Relaxed point defects in MgS2Ge2 (P-3m1)

Each is one defect in a periodic cell, named by the atoms that it adds and removes. Nearby atoms may have rearranged, and its site needn't be the most stable one. Unless it was free, the lattice is the bulk crystal's, which may come from another functional.

S in place of one Ge atom (Ge19Mg10S21, charge +1, atomic moments summing to 0.6 μB), relaxed in r2SCAN:
50
Lattice="-5.9938 -3.4605 7.7788 -9.9897 3.4605 0 -3.9959 -6.921 -7.7788" pbc="T T T"
S -11.989 -4.633 -6.513
S -8.008 -4.621 -6.52
Ge -15.953 -4.644 -4.296
Ge -11.984 -4.642 -4.278
Ge -8.009 -4.596 -4.289
S -3.995 -4.625 -4.347
Ge -13.974 -5.795 -3.502
Ge -9.977 -5.796 -3.488
Ge -6.062 -5.813 -3.51
Ge -11.912 -2.345 -3.51
Ge -8.022 -2.304 -3.5
S -17.993 -5.741 -1.252
S -14.011 -5.747 -1.271
S -5.93 -5.713 -1.301
S -12.006 -2.287 -1.296
S -7.996 -2.301 -1.269
S -3.982 -2.32 -1.29
S -9.974 1.141 -1.272
S -9.98 -5.789 -1.242
Mg -16.001 -6.933 -0.01
Mg -12.053 -6.885 -0.025
Mg -7.935 -6.888 -0.026
Mg -13.978 -3.454 0.005
Mg -9.976 -3.47 0.007
Mg -5.99 -3.43 0.013
Mg -11.976 -0.01 0.003
Mg -7.983 -0.009 0.001
Mg -3.995 0.008 0.009
Mg -9.985 3.396 -0.018
S -15.984 -4.617 1.239
S -10.001 -8.089 1.332
S -11.995 -4.611 1.251
S -7.979 -4.62 1.259
S -13.985 -1.15 1.258
S -9.987 -1.178 1.256
S -5.99 -1.154 1.267
S -2.006 -1.174 1.252
Ge -15.974 -4.559 3.47
Ge -12.036 -4.609 3.486
Ge -7.96 -4.607 3.496
Ge -9.981 -1.174 3.492
Ge -5.995 -1.174 3.505
Ge -13.951 -1.139 3.5
Ge -9.995 -5.678 4.273
Ge -15.955 -2.278 4.274
Ge -11.973 -2.306 4.277
Ge -7.989 -2.309 4.298
Ge -3.986 -2.292 4.28
S -11.976 -2.31 6.51
S -7.965 -2.287 6.542

S in place of one Ge atom (Ge19Mg10S21, charge -3, atomic moments summing to 0.7 μB), loosely relaxed in r2SCAN:
50
Lattice="-5.9938 -3.4605 7.7788 -9.9897 3.4605 0 -3.9959 -6.921 -7.7788" pbc="T T T"
S -11.961 -4.574 -6.491
S -8.022 -4.579 -6.545
Ge -4.204 -3.821 -4.399
Ge -11.849 -4.856 -4.259
Ge -8.179 -4.504 -4.306
Ge -16.032 -4.405 -4.229
S -13.472 -2.503 -4.005
Ge -9.919 -6.057 -3.567
Ge -14.043 -5.676 -3.503
Ge -6.11 -5.46 -3.526
Ge -7.862 -2.167 -3.53
Ge -11.413 -2.622 -3.27
S -10.007 -5.648 -1.375
S -3.933 -2.223 -1.384
S -14.03 -5.632 -1.253
S -6.037 -5.61 -1.272
S -7.973 -2.221 -1.266
S -17.964 -5.676 -1.245
S -9.96 1.294 -1.24
S -11.821 -2.228 -1.111
Mg -12.023 -6.74 -0.068
Mg -5.861 -3.287 -0.124
Mg -3.982 -0.065 -0.083
Mg -12.039 0.186 -0.073
Mg -15.984 -6.856 0.028
Mg -8.066 -6.73 -0.004
Mg -13.983 -3.334 0.006
Mg -7.984 0.066 0.01
Mg -10.013 -10.23 0.081
Mg -9.96 -3.384 0.139
S -10.119 -7.802 1.122
S -16.034 -4.53 1.298
S -12.04 -4.521 1.28
S -8.059 -4.55 1.341
S -13.972 -1.077 1.285
S -6.001 -1.131 1.301
S -1.992 -1.051 1.308
S -9.989 -1.031 1.319
Ge -11.574 -4.816 3.541
Ge -6.029 -1.474 3.526
Ge -14.011 -1.251 3.532
Ge -8.683 -4.997 3.585
Ge -15.881 -4.434 3.554
Ge -10.052 -1.112 3.562
Ge -12.011 -2.458 4.258
Ge -8.153 -2.547 4.277
Ge -3.902 -2.391 4.281
Ge -16.252 -2.096 4.276
S -11.982 -2.253 6.513
S -8.024 -2.216 6.506

One interstitial Mg atom (Ge38Mg20S38, charge +2), relaxed in r2SCAN:
96
Lattice="9.9897 -3.4605 -7.7788 -1.9979 10.3816 -7.7788 11.9876 0 7.7788" pbc="T T T"
Ge 5.988 5.765 -12.05
Ge 9.988 5.724 -11.948
Ge 7.961 4.599 -11.247
Ge 12.016 4.601 -11.245
Ge 5.967 8.061 -11.248
S 9.922 1.197 -9.056
S 1.983 8.02 -9.06
S 7.968 4.627 -9.017
S 11.993 4.615 -9.016
S 5.972 8.078 -9.019
S 9.981 8.087 -8.982
Mg 11.981 0.255 -7.994
Mg 7.908 0.058 -7.831
Mg 5.986 3.463 -7.765
Mg 9.978 3.503 -7.758
Mg 14.004 3.502 -7.765
Mg 4.007 6.891 -7.762
Mg 15.948 6.926 -7.763
Mg 7.963 6.923 -7.743
Mg 12.001 6.923 -7.741
S 9.959 -1.137 -6.453
S 14.022 -1.135 -6.453
S 3.994 2.305 -6.498
S 8.008 2.303 -6.517
S 11.991 2.346 -6.518
S 15.964 2.3 -6.517
S 1.992 5.787 -6.518
S 5.997 5.76 -6.512
S 9.992 5.788 -6.517
S 13.989 5.775 -6.503
S 17.943 5.755 -6.512
S 0.007 9.196 -6.456
S 4.044 9.21 -6.511
Mg 11.992 -2.303 -6.315
Ge 5.992 -1.152 -4.277
Ge 4.005 2.311 -4.265
Ge 7.99 2.321 -4.282
Ge 11.99 2.316 -4.28
Ge 15.99 2.316 -4.281
Ge 19.97 2.307 -4.289
Ge 1.997 5.77 -4.283
Ge 5.995 5.772 -4.279
Ge 9.986 5.761 -4.283
Ge 13.989 5.756 -4.269
Ge 3.995 9.23 -4.271
Ge 7.978 9.228 -4.275
Ge 9.953 -1.124 -4.163
Ge 14.022 -1.122 -4.164
Ge 16.011 -2.318 -3.469
Ge 6.005 1.155 -3.521
Ge 9.991 1.201 -3.469
Ge 13.991 1.201 -3.467
Ge 17.976 1.162 -3.503
Ge -0.003 4.627 -3.522
Ge 3.999 4.622 -3.523
Ge 7.99 4.624 -3.506
Ge 11.987 4.619 -3.504
Ge 15.986 4.616 -3.488
Ge 5.988 8.074 -3.495
Ge 9.978 8.07 -3.519
Ge 13.983 8.067 -3.527
Ge 11.988 -2.303 -3.407
S 19.912 -2.254 -1.285
S 6.038 1.195 -1.277
S 17.939 1.178 -1.265
S 4.046 4.647 -1.278
S 8.016 4.631 -1.268
S 11.983 4.579 -1.267
S 15.979 4.609 -1.253
S 9.99 8.029 -1.275
S 5.997 8.094 -1.26
S 15.972 -2.3 -1.238
S 1.989 1.168 -1.192
S 10.001 1.171 -1.239
S 13.977 1.165 -1.237
Mg 4.217 -0.126 -0.193
Mg 9.756 10.277 -0.204
Mg 11.98 6.835 -0.054
Mg 8.022 0.009 0.005
Mg 11.992 0.036 0.044
Mg 15.979 0.009 0.017
Mg 6.068 3.511 -0.049
Mg 9.989 3.468 0.014
Mg 13.992 3.466 0.013
Mg 7.962 6.909 0.009
S 18 -1.15 1.267
S 10 -1.142 1.268
S 13.992 -1.135 1.286
S 7.979 2.311 1.263
S 11.998 2.328 1.285
S 9.983 5.787 1.255
Ge 13.978 -1.155 3.52
Ge 7.986 2.322 3.498
Ge 11.988 2.318 3.518
Ge 9.984 1.163 4.248
Ge 13.99 1.161 4.291
